Relaxed surfaces of ZnMgSe4 (P21/c)

Miller indices refer to the conventional cell with roughly a = 6.4 Å, b = 6.4 Å, c = 6.4 Å, beta = 90.1°. A slab's termination, or an adsorbate's site, needn't be the most stable one. Unless it was free, the lattice is the bulk crystal's, which may come from another functional.

A (010) slab (4 Mg, 16 Se and 4 Zn atoms), relaxed in r2SCAN:
24
Lattice="6.3839 0 0 -0.0061 6.3969 0 0 0 25.3096" pbc="T T F"
Se 2.346 3.846 7.069
Se 5.651 5.688 7.068
Mg 3.174 6.239 8.002
Zn 0.003 3.486 8.085
Se 3.894 2.516 8.329
Se 0.616 0.708 8.436
Se 0.691 3.908 10.423
Se 3.945 5.68 10.436
Zn 0.057 0.093 10.917
Mg 3.249 3.107 10.959
Se 2.503 0.631 11.742
Se 5.753 2.477 11.775
Se 5.75 5.675 13.534
Se 2.5 3.83 13.568
Zn 0.054 3.292 14.392
Mg 3.246 6.306 14.351
Se 0.694 0.709 14.887
Se 3.948 2.481 14.873
Se 0.613 3.906 16.874
Se 3.891 5.714 16.981
Zn 0.006 0.287 17.224
Mg 3.177 3.04 17.307
Se 2.349 0.648 18.241
Se 5.654 2.489 18.242

A (001) slab (4 Mg, 16 Se and 4 Zn atoms), relaxed in r2SCAN:
24
Lattice="6.3839 0 0 0 6.3863 0 0 0 25.3131" pbc="T T F"
Se 2.471 2.447 7.055
Se 0.648 5.562 7.07
Mg 3.044 6.364 7.996
Zn 0.286 3.226 8.089
Se 5.721 0.688 8.382
Se 3.926 3.814 8.366
Se 2.439 0.695 10.43
Se 0.675 3.942 10.426
Zn 6.26 0.099 10.882
Mg 3.257 3.23 10.967
Se 3.903 5.753 11.742
Se 5.741 2.499 11.766
Se 0.658 5.692 13.547
Se 2.496 2.559 13.571
Mg 3.142 0.037 14.346
Zn 0.139 3.292 14.431
Se 5.724 0.749 14.887
Se 3.961 3.889 14.883
Se 2.473 0.621 16.947
Se 0.678 3.881 16.931
Zn 6.114 0.032 17.224
Mg 3.355 3.171 17.317
Se 5.751 2.369 18.243
Se 3.928 5.64 18.258

A (100) slab (4 Mg, 16 Se and 4 Zn atoms), relaxed in r2SCAN with the first 12 atoms held:
24
Lattice="6.3863 0 0 0 6.3969 0 0 0 25.2661" pbc="T T F"
Se 2.531 2.537 10.283
Se 0.662 5.736 10.283
Mg 3.193 0.009 11.003
Mg 0 3.208 11.003
Se 5.724 0.68 11.722
Se 3.855 3.878 11.722
Se 2.488 0.71 13.544
Se 0.705 3.909 13.544
Zn 0 0.012 14.195
Zn 3.193 3.211 14.195
Se 5.681 2.512 14.845
Se 3.898 5.711 14.845
Se 2.502 0.897 7.047
Se 0.691 4.096 7.047
Zn 0.26 0.155 7.971
Zn 2.933 3.353 7.971
Se 5.685 2.61 8.308
Se 3.894 5.808 8.308
Se 2.532 2.64 16.798
Se 0.661 5.838 16.798
Mg 3.323 0.08 17.277
Mg 6.256 3.279 17.277
Se 5.726 0.831 18.218
Se 3.854 4.029 18.218

A (102) slab (8 Mg, 32 Se and 8 Zn atoms), relaxed in r2SCAN:
48
Lattice="6.3863 0 0 0 14.2752 0 0 0 25.7628" pbc="T T F"
Se 0.784 4.347 7.637
Se 3.449 12.389 7.827
Se 3.716 1.975 8.026
Mg 5.851 12.664 8.128
Se 5.606 9.006 8.213
Se 2.854 4.108 8.711
Zn 5.911 2.715 8.789
Zn 3.446 10.109 8.881
Se 0.725 10.673 9.002
Se 0.646 0.468 9.053
Se 2.498 7.578 9.069
Mg 3.2 14.182 9.795
Mg 0.018 7.246 10.031
Se 3.836 6.804 10.875
Se 5.692 13.948 10.882
Se 5.541 3.415 11.178
Se 3.932 10.519 11.287
Zn 3.031 4.327 11.467
Zn 0.072 11.336 11.486
Se 0.608 5.206 11.736
Se 2.502 1.777 11.817
Se 2.509 12.34 11.797
Se 0.637 8.862 12.071
Mg 0.003 1.503 12.863
Mg 3.196 8.51 12.9
Se 3.83 1.152 13.691
Se 5.696 8.236 13.945
Se 3.801 4.808 14.026
Se 5.702 11.949 13.966
Zn 6.224 5.686 14.296
Zn 3.265 12.953 14.277
Se 0.739 13.77 14.475
Se 2.348 6.598 14.585
Se 0.643 3.21 14.888
Se 2.499 10.341 14.881
Mg 3.211 2.768 15.731
Mg 0.007 10.107 15.968
Se 5.691 2.436 16.693
Se 3.839 9.545 16.71
Se 3.918 13.615 16.761
Zn 0.253 14.18 16.882
Zn 2.718 7.299 16.974
Se 6.047 5.905 17.052
Se 2.413 1.008 17.55
Mg 2.658 11.625 17.634
Se 0.522 8.039 17.737
Se 0.256 11.9 17.936
Se 3.977 5.666 18.126
